Relaxed structures: P4/mmm MnIr(110) on I4/mmm In(110)

4 cells of MnIr(110) on 5 of In(110), with [001] along [3-3-1]; the film is strained by +2.9% and −3.4% in the plane and +0.3% along its normal. The learned potential PET-MAD placed the film on the substrate, for up to three pairs of terminations. DFT then relaxed up to 6 Å on each side of the interface, with the rest of the substrate held and the rest of the film rigid, and the same atoms of each slab alone.

The strained slab of P4/mmm MnIr(110) alone (24 Ir and 24 Mn atoms), relaxed in r2SCAN+rVV10:
48
Lattice="3.2605 6.6448 0 -6.6761 3.3224 0 0 0 23.04" pbc="T T F"
Mn 0.294 3.689 6.644
Mn -3.044 5.35 6.644
Mn 1.924 7.011 6.644
Mn -1.414 8.673 6.644
Ir -2.19 2.858 6.75
Ir -5.528 4.52 6.75
Ir -0.56 6.181 6.75
Ir -3.898 7.842 6.75
Ir -0.521 2.028 8.622
Ir -3.859 3.689 8.622
Mn -1.375 4.52 8.642
Ir 1.109 5.35 8.622
Mn -4.713 6.181 8.642
Ir -2.229 7.011 8.622
Mn 0.255 7.842 8.642
Mn -3.083 9.503 8.642
Ir -2.19 2.859 10.568
Mn 0.294 3.689 10.562
Ir -5.528 4.52 10.568
Mn -3.044 5.35 10.562
Ir -0.56 6.181 10.568
Mn 1.924 7.011 10.562
Ir -3.898 7.842 10.568
Mn -1.414 8.673 10.562
Ir -0.521 2.028 12.487
Ir -3.859 3.689 12.487
Mn -1.375 4.52 12.487
Ir 1.109 5.35 12.487
Mn -4.713 6.181 12.487
Ir -2.229 7.011 12.487
Mn 0.255 7.842 12.487
Mn -3.083 9.503 12.487
Ir -2.19 2.858 14.422
Mn 0.294 3.689 14.422
Ir -5.528 4.52 14.422
Mn -3.044 5.35 14.422
Ir -0.56 6.181 14.422
Mn 1.924 7.011 14.422
Ir -3.898 7.842 14.422
Mn -1.414 8.673 14.422
Ir -0.521 2.028 16.357
Ir -3.859 3.689 16.357
Mn -1.375 4.52 16.357
Ir 1.109 5.35 16.357
Mn -4.713 6.181 16.357
Ir -2.229 7.011 16.357
Mn 0.255 7.842 16.357
Mn -3.083 9.503 16.357
